Relaxed structures: I4/mmm In(101) on Fm-3m ThO2(111)

4 cells of In(101) on 3 of ThO2(111), with [1-1-1] along [1-21]; the film is strained by +3.5% and +2.9% in the plane and −5.4% along its normal. The learned potential PET-MAD placed the film on the substrate, for up to three pairs of terminations. DFT then relaxed up to 6 Å on each side of the interface, with the rest of the substrate held and the rest of the film rigid, and the same atoms of each slab alone.

The interface (In20O36Th18), relaxed in r2SCAN+rVV10:
74
Lattice="0 6.8458 0 -5.9287 -3.4229 0 0 0 44.8" pbc="T T F"
O -3.957 0.001 7.175
O -0.005 0.001 7.175
O -1.981 3.424 7.175
Th -3.955 -2.283 7.91
Th -1.979 1.14 7.91
Th -0.003 4.563 7.91
O -1.977 -1.138 8.751
O -3.954 2.284 8.751
O -0.001 2.284 8.751
O -3.952 -2.282 10.262
O -1.976 1.141 10.262
O 0 4.563 10.262
Th -1.978 -1.141 11.079
Th -3.955 2.282 11.079
Th -0.002 2.282 11.079
O -3.952 0 11.896
O 0 0 11.896
O -1.976 3.423 11.896
O -1.976 -1.141 13.51
O -3.952 2.282 13.51
O 0 2.282 13.51
Th -3.952 0 14.316
Th 0 0 14.316
Th -1.976 3.423 14.316
O -3.952 -2.282 15.123
O -1.976 1.141 15.123
O 0 4.564 15.123
O -3.952 0 16.737
O 0 0 16.737
O -1.976 3.423 16.737
Th -3.952 -2.282 17.544
Th -1.976 1.141 17.544
Th 0 4.564 17.544
O -1.976 -1.141 18.351
O -3.952 2.282 18.351
O 0 2.282 18.351
O -3.952 -2.282 19.976
O -1.976 1.141 19.962
O 0 4.564 19.962
Th -5.927 -1.141 20.773
Th -1.977 -1.141 20.773
Th -3.952 2.284 20.773
O -3.952 0.027 21.594
O -0.023 -0.014 21.594
O -1.953 3.41 21.594
O -5.878 -1.169 23.148
O -2.025 -1.168 23.149
O -3.952 2.338 23.148
Th -3.952 0.036 23.964
Th -1.945 3.406 23.964
Th -0.029 6.828 23.964
O -5.928 1.141 24.607
O -1.975 1.143 24.608
O -3.952 4.562 24.864
In -3.933 4.569 27.138
In -0.963 -0.508 27.555
In -3.966 1.061 27.562
In -1.053 2.885 27.565
In -5.879 -2.218 30.021
In -2.966 -0.663 30.043
In -3.042 2.827 30.032
In -0.034 4.58 30.029
In -4.97 -0.601 32.549
In -2.006 1.111 32.549
In -4.97 2.822 32.549
In -2.006 4.534 32.549
In -3.99 1.117 35.055
In -1.026 2.828 35.055
In -3.99 4.54 35.055
In -1.026 6.251 35.055
In -3.008 -0.579 37.68
In -0.043 1.132 37.68
In -3.008 2.844 37.68
In -0.043 4.555 37.68

The strained slab of I4/mmm In(101) alone (In20), relaxed in r2SCAN+rVV10:
20
Lattice="0 6.8458 0 -5.9287 -3.4229 0 0 0 24" pbc="T T F"
In -3.94 -2.237 6.914
In -0.974 -0.526 6.917
In -3.941 1.185 6.917
In -0.978 2.895 6.914
In -2.968 -0.543 9.488
In -0.004 1.167 9.489
In -2.972 2.882 9.488
In -0.006 4.586 9.488
In -4.959 -0.553 11.996
In -1.995 1.159 11.996
In -4.959 2.87 11.996
In -1.995 4.582 11.996
In -3.979 -2.258 14.502
In -1.015 -0.546 14.502
In -3.979 1.165 14.502
In -1.015 2.876 14.502
In -2.997 -0.531 17.126
In -0.032 1.18 17.126
In -2.997 2.892 17.126
In -0.032 4.603 17.126
